Relaxed structures from a DFT study of the fcc Rh(111) / 7.1 B atoms per nm² / fcc Rh(111) junction

They can include metastable forms and reference structures, such as a clean host or a free molecule. Learned potentials proposed many of the starting structures, and made any amorphous part.

The stack (B4Rh90), relaxed in r2SCAN under constraints:
94
Lattice="8.0623 0 0 -4.0312 6.9822 0 0 0 34" pbc="T T F"
Rh 0 1.552 6.5
Rh 2.687 1.552 6.5
Rh 5.375 1.552 6.5
Rh -1.344 3.879 6.5
Rh 1.344 3.879 6.5
Rh 4.031 3.879 6.5
Rh -2.687 6.206 6.5
Rh 0 6.206 6.5
Rh 2.687 6.206 6.5
Rh 1.344 0.776 8.694
Rh 4.031 0.776 8.694
Rh 6.719 0.776 8.694
Rh 0 3.103 8.694
Rh 2.687 3.103 8.694
Rh 5.375 3.103 8.694
Rh -1.344 5.431 8.694
Rh 1.344 5.431 8.694
Rh 4.031 5.431 8.694
Rh 2.689 0.001 10.862
Rh 5.373 0 10.863
Rh 8.061 0 10.862
Rh 1.343 2.328 10.866
Rh 4.032 2.327 10.864
Rh 6.719 2.325 10.864
Rh 0.002 4.654 10.866
Rh 2.687 4.652 10.866
Rh 5.375 4.652 10.862
Rh -2.687 6.206 13.038
Rh -0.006 1.547 13.062
Rh 2.698 1.55 13.053
Rh 5.375 1.551 13.076
Rh -1.35 3.871 13.052
Rh 1.344 3.879 13.063
Rh 4.037 3.876 13.062
Rh 0 6.213 13.062
Rh 2.683 6.216 13.053
Rh 6.654 0.745 15.304
Rh 1.378 0.806 15.257
Rh 4.037 0.846 15.306
Rh 2.628 3.069 15.287
Rh 5.434 3.062 15.305
Rh -0.001 3.17 15.288
Rh -1.334 5.385 15.255
Rh 1.403 5.397 15.287
Rh 3.987 5.444 15.257
B -0.027 1.594 16.573
B 4.005 3.83 16.572
B -2.687 6.203 16.572
B 0.051 6.203 16.572
Rh 1.402 2.362 17.84
Rh 0.006 4.578 17.839
Rh 2.622 4.679 17.84
Rh 2.697 0.039 17.89
Rh 5.434 0.027 17.858
Rh 4.03 2.255 17.857
Rh 6.659 2.355 17.858
Rh -2.653 4.618 17.888
Rh 3.986 6.963 17.887
Rh 0.006 1.548 20.082
Rh 5.374 1.545 20.081
Rh 2.681 1.554 20.093
Rh -1.333 3.874 20.092
Rh 1.343 3.873 20.068
Rh 4.025 3.877 20.083
Rh -2.688 6.2 20.107
Rh -0.001 6.193 20.082
Rh 2.683 6.191 20.092
Rh 1.344 0.772 22.282
Rh 4.033 0.77 22.279
Rh 6.718 0.772 22.279
Rh 0.001 3.097 22.281
Rh 2.688 3.099 22.281
Rh 5.373 3.096 22.279
Rh -1.343 5.423 22.283
Rh 1.342 5.424 22.282
Rh 4.029 5.425 22.283
Rh 1.343 2.321 24.45
Rh 4.031 2.321 24.45
Rh 6.718 2.321 24.45
Rh 0 4.648 24.45
Rh 2.687 4.648 24.45
Rh 5.375 4.648 24.45
Rh -1.344 6.976 24.45
Rh 1.343 6.976 24.45
Rh 4.031 6.976 24.45
Rh 0 1.545 26.645
Rh 2.687 1.545 26.645
Rh 5.375 1.545 26.645
Rh -1.344 3.873 26.645
Rh 1.343 3.873 26.645
Rh 4.031 3.873 26.645
Rh -2.688 6.2 26.645
Rh 0 6.2 26.645
Rh 2.687 6.2 26.645

The stack (B4Rh90), relaxed in r2SCAN under constraints:
94
Lattice="8.0623 0 0 -4.0312 6.9822 0 0 0 34" pbc="T T F"
Rh 0 1.552 6.5
Rh 2.687 1.552 6.5
Rh 5.375 1.552 6.5
Rh -1.344 3.879 6.5
Rh 1.344 3.879 6.5
Rh 4.031 3.879 6.5
Rh -2.687 6.206 6.5
Rh 0 6.206 6.5
Rh 2.687 6.206 6.5
Rh 1.344 0.776 8.694
Rh 4.031 0.776 8.694
Rh 6.719 0.776 8.694
Rh 0 3.103 8.694
Rh 2.687 3.103 8.694
Rh 5.375 3.103 8.694
Rh -1.344 5.431 8.694
Rh 1.344 5.431 8.694
Rh 4.031 5.431 8.694
Rh 2.689 0.001 10.864
Rh -1.344 2.329 10.862
Rh 1.346 2.327 10.862
Rh 4.031 2.328 10.857
Rh -2.687 4.655 10.858
Rh -0.002 4.654 10.864
Rh 2.687 4.654 10.858
Rh 1.345 6.981 10.865
Rh 4.03 6.98 10.863
Rh -0.001 1.552 13.046
Rh 2.689 1.558 13.052
Rh 5.376 1.557 13.067
Rh -1.349 3.878 13.052
Rh 1.348 3.877 13.067
Rh 4.031 3.879 13.07
Rh -2.691 6.205 13.066
Rh -0.001 6.207 13.071
Rh 2.692 6.203 13.052
Rh 1.359 0.749 15.271
Rh 4.077 0.753 15.282
Rh 6.688 0.775 15.271
Rh 0.016 3.128 15.271
Rh 5.325 3.081 15.286
Rh 2.693 3.157 15.286
Rh 1.3 5.402 15.282
Rh 4.076 5.398 15.287
Rh -1.347 5.481 15.282
B 0 1.55 16.651
B 2.753 1.576 16.651
B -1.397 3.921 16.651
B 2.676 6.134 16.651
Rh 1.359 0.749 18.031
Rh 4.077 0.753 18.02
Rh 6.687 0.775 18.031
Rh 0.016 3.128 18.031
Rh 5.324 3.081 18.015
Rh 2.693 3.157 18.016
Rh 1.3 5.402 18.02
Rh 4.076 5.399 18.015
Rh -1.347 5.481 18.02
Rh 2.689 1.558 20.249
Rh 5.375 1.557 20.235
Rh -1.349 3.878 20.249
Rh 1.348 3.877 20.235
Rh 4.03 3.879 20.231
Rh -2.691 6.205 20.235
Rh -0.001 6.207 20.231
Rh 2.691 6.203 20.25
Rh -0.001 1.552 20.256
Rh 2.688 0.002 22.437
Rh -1.345 2.329 22.439
Rh 1.345 2.328 22.439
Rh 4.031 2.328 22.444
Rh -2.688 4.655 22.444
Rh -0.002 4.655 22.437
Rh 2.687 4.654 22.444
Rh 1.344 6.981 22.437
Rh 4.03 6.98 22.439
Rh 1.343 0.776 24.607
Rh 4.031 0.776 24.607
Rh 6.718 0.776 24.607
Rh 0 3.103 24.607
Rh 2.687 3.103 24.607
Rh 5.375 3.103 24.607
Rh -1.344 5.431 24.607
Rh 1.343 5.431 24.607
Rh 4.031 5.431 24.607
Rh 0 1.552 26.802
Rh 2.687 1.552 26.802
Rh 5.375 1.552 26.802
Rh -1.344 3.879 26.802
Rh 1.343 3.879 26.802
Rh 4.031 3.879 26.802
Rh -2.688 6.207 26.802
Rh 0 6.207 26.802
Rh 2.687 6.207 26.802

The stack (B4Rh90), relaxed in r2SCAN under constraints:
94
Lattice="8.0623 0 0 -4.0312 6.9822 0 0 0 34" pbc="T T F"
Rh 0 1.552 6.5
Rh 2.687 1.552 6.5
Rh 5.375 1.552 6.5
Rh -1.344 3.879 6.5
Rh 1.344 3.879 6.5
Rh 4.031 3.879 6.5
Rh -2.687 6.206 6.5
Rh 0 6.206 6.5
Rh 2.687 6.206 6.5
Rh 1.344 0.776 8.694
Rh 4.031 0.776 8.694
Rh 6.719 0.776 8.694
Rh 0 3.103 8.694
Rh 2.687 3.103 8.694
Rh 5.375 3.103 8.694
Rh -1.344 5.431 8.694
Rh 1.344 5.431 8.694
Rh 4.031 5.431 8.694
Rh 2.69 0.001 10.864
Rh 5.374 0.002 10.866
Rh 1.347 2.327 10.864
Rh 4.035 2.329 10.868
Rh 6.717 2.325 10.863
Rh 0.001 4.654 10.862
Rh 2.689 4.652 10.866
Rh 5.372 4.652 10.863
Rh 4.031 6.98 10.858
Rh 0.001 1.547 13.048
Rh -1.358 3.87 13.047
Rh 1.344 3.873 13.05
Rh -2.69 6.21 13.048
Rh -0.004 6.209 13.049
Rh 2.702 6.214 13.05
Rh 2.69 1.552 13.054
Rh 5.38 1.561 13.086
Rh 4.042 3.879 13.087
Rh -1.362 5.374 15.248
Rh 1.384 5.453 15.25
Rh 6.656 0.745 15.281
Rh 1.377 0.793 15.267
Rh 4.036 0.854 15.304
Rh -0.058 3.113 15.251
Rh 2.76 3.067 15.303
Rh 3.974 5.392 15.281
Rh 5.36 3.094 15.421
B -0.06 1.539 16.577
B 1.365 3.863 16.564
B -2.724 6.156 16.577
B -0.001 6.229 16.564
Rh 4.008 2.308 17.719
Rh 6.608 2.335 17.838
Rh 5.332 4.548 17.837
Rh 2.668 0.028 17.893
Rh 5.394 0.01 17.86
Rh 1.364 2.289 17.89
Rh -0.071 4.609 17.874
Rh 2.712 4.657 17.86
Rh 3.953 6.932 17.891
Rh -0.039 1.529 20.091
Rh 2.664 1.532 20.094
Rh 5.326 1.523 20.054
Rh 3.988 3.841 20.055
Rh -1.384 3.85 20.087
Rh 1.304 3.855 20.093
Rh -2.721 6.176 20.091
Rh -0.036 6.175 20.093
Rh 2.635 6.17 20.091
Rh 1.305 0.748 22.279
Rh 3.996 0.75 22.277
Rh 6.679 0.75 22.275
Rh -0.041 3.075 22.277
Rh 2.651 3.078 22.277
Rh 5.333 3.074 22.273
Rh -1.384 5.401 22.277
Rh 1.306 5.404 22.283
Rh 3.994 5.4 22.275
Rh 1.306 2.3 24.446
Rh 3.994 2.3 24.446
Rh 6.681 2.3 24.446
Rh -0.038 4.627 24.446
Rh 2.65 4.627 24.446
Rh 5.337 4.627 24.446
Rh -1.381 6.954 24.446
Rh 1.306 6.954 24.446
Rh 3.994 6.954 24.446
Rh -0.038 1.524 26.641
Rh 2.65 1.524 26.641
Rh 5.337 1.524 26.641
Rh -1.381 3.851 26.641
Rh 1.306 3.851 26.641
Rh 3.994 3.851 26.641
Rh -2.725 6.179 26.641
Rh -0.038 6.179 26.641
Rh 2.65 6.179 26.641

The stack (B4Rh90), relaxed in r2SCAN under constraints:
94
Lattice="8.0623 0 0 -4.0312 6.9822 0 0 0 34" pbc="T T F"
Rh 0 1.552 6.5
Rh 2.687 1.552 6.5
Rh 5.375 1.552 6.5
Rh -1.344 3.879 6.5
Rh 1.344 3.879 6.5
Rh 4.031 3.879 6.5
Rh -2.687 6.206 6.5
Rh 0 6.206 6.5
Rh 2.687 6.206 6.5
Rh 1.344 0.776 8.694
Rh 4.031 0.776 8.694
Rh 6.719 0.776 8.694
Rh 0 3.103 8.694
Rh 2.687 3.103 8.694
Rh 5.375 3.103 8.694
Rh -1.344 5.431 8.694
Rh 1.344 5.431 8.694
Rh 4.031 5.431 8.694
Rh 2.688 0 10.864
Rh 5.379 0.001 10.868
Rh -1.342 2.325 10.862
Rh 1.345 2.326 10.864
Rh 4.033 2.328 10.865
Rh -2.687 4.656 10.861
Rh 0.003 4.655 10.859
Rh 2.691 4.658 10.867
Rh 4.031 6.981 10.864
Rh 2.678 1.546 13.047
Rh -1.338 3.883 13.045
Rh 1.336 3.88 13.041
Rh -0.003 6.198 13.04
Rh -0.001 1.546 13.068
Rh 5.401 1.549 13.058
Rh 4.042 3.902 13.058
Rh -2.693 6.208 13.069
Rh 2.701 6.214 13.088
Rh 4.07 0.796 15.238
Rh 2.725 3.125 15.238
Rh 1.247 0.72 15.305
Rh -0.028 3.039 15.27
Rh 5.308 3.064 15.252
Rh -1.413 5.437 15.273
Rh 1.388 5.455 15.267
Rh 6.723 0.762 15.402
Rh 4.021 5.441 15.402
B 2.653 1.529 16.558
B -1.454 3.811 16.581
B 1.352 3.846 16.573
B -0.021 6.227 16.573
Rh 3.969 6.941 17.705
Rh 5.397 0.004 17.838
Rh 6.666 2.209 17.839
Rh 4.041 2.328 17.833
Rh 2.707 4.663 17.838
Rh 5.25 4.661 17.84
Rh 1.252 2.258 17.892
Rh -0.054 4.619 17.912
Rh -1.446 6.931 17.891
Rh -0.069 1.5 20.077
Rh 2.633 1.515 20.089
Rh 5.304 1.51 20.064
Rh -1.413 3.834 20.089
Rh 1.291 3.836 20.1
Rh 3.965 3.83 20.064
Rh -2.762 6.165 20.077
Rh -0.058 6.173 20.1
Rh 2.624 6.164 20.053
Rh 1.278 0.733 22.268
Rh 3.97 0.736 22.275
Rh 6.656 0.732 22.27
Rh -0.064 3.059 22.274
Rh 2.627 3.063 22.276
Rh 5.311 3.061 22.272
Rh -1.41 5.389 22.274
Rh 1.284 5.392 22.274
Rh 3.966 5.39 22.27
Rh 1.282 2.286 24.442
Rh 3.969 2.286 24.442
Rh 6.657 2.286 24.442
Rh -0.062 4.613 24.442
Rh 2.626 4.613 24.442
Rh 5.313 4.613 24.442
Rh -1.405 6.941 24.442
Rh 1.282 6.941 24.442
Rh 3.969 6.941 24.442
Rh -0.062 1.51 26.636
Rh 2.626 1.51 26.636
Rh 5.313 1.51 26.636
Rh -1.405 3.838 26.636
Rh 1.282 3.838 26.636
Rh 3.969 3.838 26.636
Rh -2.749 6.165 26.636
Rh -0.062 6.165 26.636
Rh 2.626 6.165 26.636

The stack (B4Rh90), relaxed in r2SCAN under constraints:
94
Lattice="8.0623 0 0 -4.0312 6.9822 0 0 0 34" pbc="T T F"
Rh 0 1.552 6.5
Rh 2.687 1.552 6.5
Rh 5.375 1.552 6.5
Rh -1.344 3.879 6.5
Rh 1.344 3.879 6.5
Rh 4.031 3.879 6.5
Rh -2.687 6.206 6.5
Rh 0 6.206 6.5
Rh 2.687 6.206 6.5
Rh 1.344 0.776 8.694
Rh 4.031 0.776 8.694
Rh 6.719 0.776 8.694
Rh 0 3.103 8.694
Rh 2.687 3.103 8.694
Rh 5.375 3.103 8.694
Rh -1.344 5.431 8.694
Rh 1.344 5.431 8.694
Rh 4.031 5.431 8.694
Rh 4.033 2.328 10.842
Rh 0.001 0 10.864
Rh -1.341 2.328 10.864
Rh 1.342 2.326 10.858
Rh -2.687 4.658 10.866
Rh 0 4.653 10.864
Rh 2.688 4.655 10.865
Rh -1.347 6.98 10.864
Rh 1.345 6.981 10.868
Rh 2.695 1.559 13.045
Rh 5.371 1.555 13.039
Rh 0.006 1.559 13.071
Rh -1.337 3.88 13.077
Rh 1.342 3.875 13.057
Rh 4.029 3.868 13.052
Rh -2.685 6.211 13.074
Rh 0 6.205 13.055
Rh 2.683 6.204 13.07
Rh 1.364 0.799 15.284
Rh 3.998 0.792 15.272
Rh 6.738 0.77 15.279
Rh -0.04 3.088 15.291
Rh 2.724 3.077 15.278
Rh 5.372 3.168 15.285
Rh -1.393 5.402 15.292
Rh 1.358 5.426 15.279
Rh 4.026 5.401 15.288
B 5.376 1.615 16.659
B 1.359 3.812 16.659
B -0.053 6.189 16.659
B -3.973 6.957 16.659
Rh 1.364 0.799 18.035
Rh 3.998 0.792 18.046
Rh 6.738 0.77 18.04
Rh -0.04 3.088 18.027
Rh 2.724 3.077 18.041
Rh 5.372 3.168 18.033
Rh -1.393 5.402 18.027
Rh 1.358 5.426 18.04
Rh 4.026 5.401 18.031
Rh 0.006 1.559 20.247
Rh -1.337 3.88 20.242
Rh -2.685 6.211 20.244
Rh 2.683 6.204 20.249
Rh 2.695 1.559 20.274
Rh 5.371 1.555 20.279
Rh 1.342 3.875 20.261
Rh 4.029 3.868 20.266
Rh 0 6.205 20.263
Rh 0.001 0 22.454
Rh -1.341 2.328 22.454
Rh 1.342 2.326 22.46
Rh 4.033 2.328 22.477
Rh -2.687 4.658 22.453
Rh 0 4.653 22.454
Rh 2.688 4.655 22.453
Rh -1.347 6.98 22.454
Rh 1.345 6.981 22.45
Rh 1.344 0.776 24.624
Rh 4.031 0.776 24.624
Rh 6.719 0.776 24.624
Rh 0 3.103 24.624
Rh 2.687 3.103 24.624
Rh 5.375 3.103 24.624
Rh -1.344 5.431 24.624
Rh 1.344 5.431 24.624
Rh 4.031 5.431 24.624
Rh 0 1.552 26.818
Rh 2.687 1.552 26.818
Rh 5.375 1.552 26.818
Rh -1.344 3.879 26.818
Rh 1.344 3.879 26.818
Rh 4.031 3.879 26.818
Rh -2.687 6.206 26.818
Rh 0 6.206 26.818
Rh 2.687 6.206 26.818

The stack (B4Rh90), relaxed in r2SCAN under constraints:
94
Lattice="8.0623 0 0 -4.0312 6.9822 0 0 0 34" pbc="T T F"
Rh 0 1.552 6.5
Rh 2.687 1.552 6.5
Rh 5.375 1.552 6.5
Rh -1.344 3.879 6.5
Rh 1.344 3.879 6.5
Rh 4.031 3.879 6.5
Rh -2.687 6.206 6.5
Rh 0 6.206 6.5
Rh 2.687 6.206 6.5
Rh 1.344 0.776 8.694
Rh 4.031 0.776 8.694
Rh 6.719 0.776 8.694
Rh 0 3.103 8.694
Rh 2.687 3.103 8.694
Rh 5.375 3.103 8.694
Rh -1.344 5.431 8.694
Rh 1.344 5.431 8.694
Rh 4.031 5.431 8.694
Rh 0 0.003 10.865
Rh 5.375 0.001 10.862
Rh -1.342 2.328 10.859
Rh 1.342 2.327 10.858
Rh 4.032 2.326 10.862
Rh -2.685 4.653 10.865
Rh -0.001 4.653 10.858
Rh 2.688 4.654 10.87
Rh -1.345 6.981 10.855
Rh 2.687 1.549 13.045
Rh 4.032 3.875 13.049
Rh -0.004 6.208 13.045
Rh 2.685 6.21 13.049
Rh 5.372 1.55 13.065
Rh 0.004 1.561 13.078
Rh -1.333 3.879 13.077
Rh 1.335 3.875 13.069
Rh -2.678 6.212 13.065
Rh 1.291 0.755 15.278
Rh 4.05 0.786 15.269
Rh 6.723 0.841 15.285
Rh -0.007 3.099 15.348
Rh 2.653 3.113 15.268
Rh 5.436 3.074 15.286
Rh -1.387 5.397 15.277
Rh 1.336 5.396 15.268
Rh 4.06 5.446 15.267
B 2.628 1.533 16.649
B 4.083 3.856 16.649
B -0.044 6.162 16.649
B 2.698 6.26 16.649
Rh -0.007 3.1 17.95
Rh 1.291 0.756 18.02
Rh 4.05 0.786 18.029
Rh 6.722 0.841 18.012
Rh 2.652 3.113 18.03
Rh 5.436 3.074 18.012
Rh -1.387 5.397 18.02
Rh 1.336 5.396 18.03
Rh 4.06 5.446 18.031
Rh 0.004 1.562 20.22
Rh 5.371 1.55 20.233
Rh -1.334 3.88 20.221
Rh 1.335 3.875 20.228
Rh 4.032 3.875 20.248
Rh -2.678 6.213 20.233
Rh 2.684 6.211 20.248
Rh 2.687 1.549 20.253
Rh -0.004 6.208 20.253
Rh 0 0.003 22.433
Rh 2.686 -0.001 22.442
Rh 5.375 0.001 22.436
Rh -1.342 2.328 22.438
Rh 1.342 2.327 22.44
Rh 4.032 2.326 22.435
Rh -2.685 4.654 22.432
Rh -0.001 4.653 22.44
Rh 2.688 4.655 22.428
Rh 1.344 0.776 24.603
Rh 4.031 0.776 24.603
Rh 6.718 0.776 24.603
Rh 0 3.103 24.603
Rh 2.687 3.103 24.603
Rh 5.375 3.103 24.603
Rh -1.344 5.431 24.603
Rh 1.344 5.431 24.603
Rh 4.031 5.431 24.603
Rh 0 1.552 26.797
Rh 2.687 1.552 26.797
Rh 5.375 1.552 26.797
Rh -1.344 3.879 26.797
Rh 1.344 3.879 26.797
Rh 4.031 3.879 26.797
Rh -2.688 6.207 26.797
Rh 0 6.207 26.797
Rh 2.687 6.207 26.797

The stack (B4Rh90), relaxed in r2SCAN under constraints:
94
Lattice="8.0623 0 0 -4.0312 6.9822 0 0 0 34" pbc="T T F"
Rh 0 1.552 6.5
Rh 2.687 1.552 6.5
Rh 5.375 1.552 6.5
Rh -1.344 3.879 6.5
Rh 1.344 3.879 6.5
Rh 4.031 3.879 6.5
Rh -2.687 6.206 6.5
Rh 0 6.206 6.5
Rh 2.687 6.206 6.5
Rh 1.344 0.776 8.694
Rh 4.031 0.776 8.694
Rh 6.719 0.776 8.694
Rh 0 3.103 8.694
Rh 2.687 3.103 8.694
Rh 5.375 3.103 8.694
Rh -1.344 5.431 8.694
Rh 1.344 5.431 8.694
Rh 4.031 5.431 8.694
Rh 2.688 0.001 10.857
Rh 5.377 0.001 10.859
Rh 1.344 2.327 10.857
Rh 4.031 2.325 10.856
Rh 6.716 2.325 10.862
Rh 0.001 4.655 10.857
Rh 2.686 4.657 10.856
Rh 5.373 4.654 10.863
Rh 4.028 6.981 10.862
Rh 0.017 6.215 13.046
Rh -0.006 1.547 13.057
Rh 5.374 1.54 13.095
Rh 2.689 1.555 13.051
Rh -1.339 3.873 13.054
Rh 1.348 3.876 13.051
Rh 4.019 3.871 13.05
Rh -2.688 6.211 13.055
Rh 2.679 6.209 13.096
Rh 7.993 0.038 15.327
Rh 1.314 2.313 15.28
Rh 6.717 2.254 15.327
Rh 4.097 2.361 15.3
Rh 5.339 4.637 15.263
Rh 0.023 4.715 15.261
Rh 2.748 4.696 15.301
Rh -1.281 6.975 15.264
Rh 5.394 0.012 15.458
B 2.747 1.566 16.586
B -1.339 3.867 16.573
B 1.381 3.93 16.585
B -2.7 6.223 16.573
Rh 6.744 0.798 17.734
Rh 4.145 0.772 17.849
Rh 1.39 5.539 17.849
Rh 1.325 0.817 17.902
Rh 0.021 3.077 17.904
Rh 5.359 3.096 17.869
Rh 2.769 3.157 17.902
Rh 4.01 5.432 17.87
Rh -1.269 5.48 17.891
Rh 0.027 1.575 20.106
Rh 2.729 1.578 20.102
Rh 5.427 1.584 20.066
Rh -1.305 3.914 20.105
Rh 1.38 3.913 20.102
Rh 4.087 3.919 20.101
Rh -2.645 6.234 20.105
Rh 0.044 6.239 20.099
Rh 2.734 6.247 20.066
Rh 0.039 0.029 22.287
Rh 2.731 0.031 22.288
Rh 5.42 0.033 22.283
Rh -1.305 2.356 22.287
Rh 1.386 2.358 22.29
Rh 4.074 2.356 22.285
Rh -2.647 4.684 22.293
Rh 0.043 4.687 22.288
Rh 2.728 4.688 22.285
Rh 1.384 0.807 24.458
Rh 4.072 0.807 24.458
Rh 6.759 0.807 24.458
Rh 0.041 3.135 24.458
Rh 2.728 3.135 24.458
Rh 5.416 3.135 24.458
Rh -1.303 5.462 24.458
Rh 1.384 5.462 24.458
Rh 4.072 5.462 24.458
Rh 0.041 1.583 26.652
Rh 2.728 1.583 26.652
Rh 5.416 1.583 26.652
Rh -1.303 3.91 26.652
Rh 1.384 3.91 26.652
Rh 4.072 3.91 26.652
Rh -2.647 6.238 26.652
Rh 0.041 6.238 26.652
Rh 2.728 6.238 26.652

The stack (B4Rh90), relaxed in r2SCAN under constraints:
94
Lattice="8.0623 0 0 -4.0312 6.9822 0 0 0 34" pbc="T T F"
Rh 0 1.552 6.5
Rh 2.687 1.552 6.5
Rh 5.375 1.552 6.5
Rh -1.344 3.879 6.5
Rh 1.344 3.879 6.5
Rh 4.031 3.879 6.5
Rh -2.687 6.206 6.5
Rh 0 6.206 6.5
Rh 2.687 6.206 6.5
Rh 1.344 0.776 8.694
Rh 4.031 0.776 8.694
Rh 6.719 0.776 8.694
Rh 0 3.103 8.694
Rh 2.687 3.103 8.694
Rh 5.375 3.103 8.694
Rh -1.344 5.431 8.694
Rh 1.344 5.431 8.694
Rh 4.031 5.431 8.694
Rh 2.685 -0.001 10.839
Rh 5.377 0 10.863
Rh 8.06 0 10.872
Rh -1.344 2.328 10.858
Rh 1.341 2.331 10.864
Rh 4.032 2.329 10.862
Rh 0.001 4.652 10.859
Rh 2.685 4.654 10.872
Rh 5.374 4.652 10.866
Rh 2.688 1.542 13.03
Rh -2.676 6.21 13.035
Rh -0.016 6.216 13.04
Rh -0.004 1.566 13.081
Rh 5.375 1.555 13.055
Rh -1.339 3.874 13.081
Rh 1.33 3.874 13.079
Rh 4.04 3.87 13.068
Rh 2.68 6.215 13.072
Rh 4.052 0.743 15.27
Rh 1.316 0.787 15.27
Rh 6.765 0.77 15.283
Rh 2.686 3.118 15.268
Rh 5.406 3.14 15.288
Rh -1.278 5.387 15.287
Rh 1.307 5.441 15.28
Rh 4.027 5.416 15.271
Rh -0.018 3.102 15.357
B 2.687 1.552 16.656
B 5.439 1.568 16.656
B 2.633 4.685 16.656
B -2.644 6.16 16.656
Rh 4.052 0.743 18.042
Rh 1.316 0.787 18.042
Rh 6.764 0.77 18.029
Rh -0.018 3.102 17.955
Rh 2.686 3.118 18.044
Rh 5.406 3.14 18.024
Rh -1.278 5.387 18.025
Rh 1.307 5.44 18.032
Rh 4.027 5.416 18.041
Rh -0.004 1.566 20.231
Rh -1.339 3.874 20.231
Rh 1.329 3.874 20.233
Rh 4.04 3.87 20.244
Rh 2.68 6.215 20.24
Rh 2.688 1.541 20.282
Rh 5.374 1.555 20.257
Rh -2.676 6.21 20.277
Rh -0.017 6.216 20.272
Rh 5.377 0 22.448
Rh 8.059 0 22.44
Rh 1.341 2.331 22.448
Rh 4.032 2.329 22.45
Rh 2.685 4.653 22.44
Rh 5.374 4.652 22.446
Rh -1.344 2.328 22.454
Rh 0.001 4.652 22.453
Rh -1.346 6.981 22.473
Rh 1.344 0.776 24.617
Rh 4.031 0.776 24.617
Rh 6.718 0.776 24.617
Rh 0 3.103 24.617
Rh 2.687 3.103 24.617
Rh 5.375 3.103 24.617
Rh -1.344 5.431 24.617
Rh 1.344 5.431 24.617
Rh 4.031 5.431 24.617
Rh 0 1.552 26.812
Rh 2.687 1.552 26.812
Rh 5.375 1.552 26.812
Rh -1.344 3.879 26.812
Rh 1.344 3.879 26.812
Rh 4.031 3.879 26.812
Rh -2.688 6.206 26.812
Rh 0 6.206 26.812
Rh 2.687 6.206 26.812

The stack (B4Rh90), relaxed in r2SCAN under constraints:
94
Lattice="8.0623 0 0 -4.0312 6.9822 0 0 0 34" pbc="T T F"
Rh 0 1.552 6.5
Rh 2.687 1.552 6.5
Rh 5.375 1.552 6.5
Rh -1.344 3.879 6.5
Rh 1.344 3.879 6.5
Rh 4.031 3.879 6.5
Rh -2.687 6.206 6.5
Rh 0 6.206 6.5
Rh 2.687 6.206 6.5
Rh 1.344 0.776 8.694
Rh 4.031 0.776 8.694
Rh 6.719 0.776 8.694
Rh 0 3.103 8.694
Rh 2.687 3.103 8.694
Rh 5.375 3.103 8.694
Rh -1.344 5.431 8.694
Rh 1.344 5.431 8.694
Rh 4.031 5.431 8.694
Rh 0.002 0 10.862
Rh 2.689 0 10.864
Rh 5.374 0.001 10.863
Rh -1.342 2.328 10.867
Rh 1.343 2.325 10.865
Rh 4.03 2.327 10.865
Rh -2.687 4.652 10.867
Rh -0.002 4.654 10.866
Rh 2.687 4.652 10.863
Rh 2.687 6.207 13.038
Rh 0.006 1.548 13.062
Rh 2.688 1.552 13.075
Rh 5.364 1.551 13.053
Rh -1.344 3.879 13.065
Rh 1.349 3.87 13.052
Rh 4.025 3.877 13.062
Rh -2.682 6.216 13.053
Rh 0 6.213 13.062
Rh 1.41 0.745 15.303
Rh 4.025 0.847 15.304
Rh 6.683 0.806 15.255
Rh 2.628 3.062 15.303
Rh 5.434 3.069 15.289
Rh 0 3.169 15.289
Rh -1.402 5.397 15.288
Rh 1.335 5.383 15.253
Rh 4.076 5.445 15.255
B 0.025 1.589 16.573
B 4.054 3.834 16.573
B -0.047 6.205 16.573
B 2.687 6.204 16.574
Rh 2.629 0.027 17.846
Rh 4.031 2.255 17.845
Rh 1.403 2.356 17.846
Rh 6.659 2.362 17.829
Rh -0.006 4.579 17.828
Rh -2.622 4.679 17.83
Rh 5.365 0.04 17.885
Rh 2.652 4.62 17.883
Rh -3.987 6.962 17.883
Rh -0.005 1.547 20.084
Rh 2.687 1.543 20.085
Rh 5.378 1.554 20.1
Rh -1.344 3.87 20.075
Rh 1.332 3.868 20.1
Rh 4.037 3.873 20.084
Rh -2.68 6.19 20.1
Rh -0.001 6.191 20.084
Rh 2.687 6.197 20.113
Rh 1.343 2.32 22.294
Rh 4.031 2.321 22.293
Rh 6.719 2.323 22.297
Rh -0.002 4.647 22.297
Rh 2.688 4.646 22.294
Rh 5.376 4.646 22.297
Rh -1.343 6.975 22.294
Rh 1.343 6.975 22.294
Rh 4.032 6.976 22.294
Rh 1.344 0.768 24.459
Rh 4.031 0.768 24.459
Rh 6.718 0.768 24.459
Rh 0 3.096 24.459
Rh 2.687 3.096 24.459
Rh 5.375 3.096 24.459
Rh -1.344 5.423 24.459
Rh 1.344 5.423 24.459
Rh 4.031 5.423 24.459
Rh 0 1.544 26.654
Rh 2.687 1.544 26.654
Rh 5.375 1.544 26.654
Rh -1.344 3.871 26.654
Rh 1.344 3.871 26.654
Rh 4.031 3.871 26.654
Rh -2.688 6.199 26.654
Rh 0 6.199 26.654
Rh 2.687 6.199 26.654
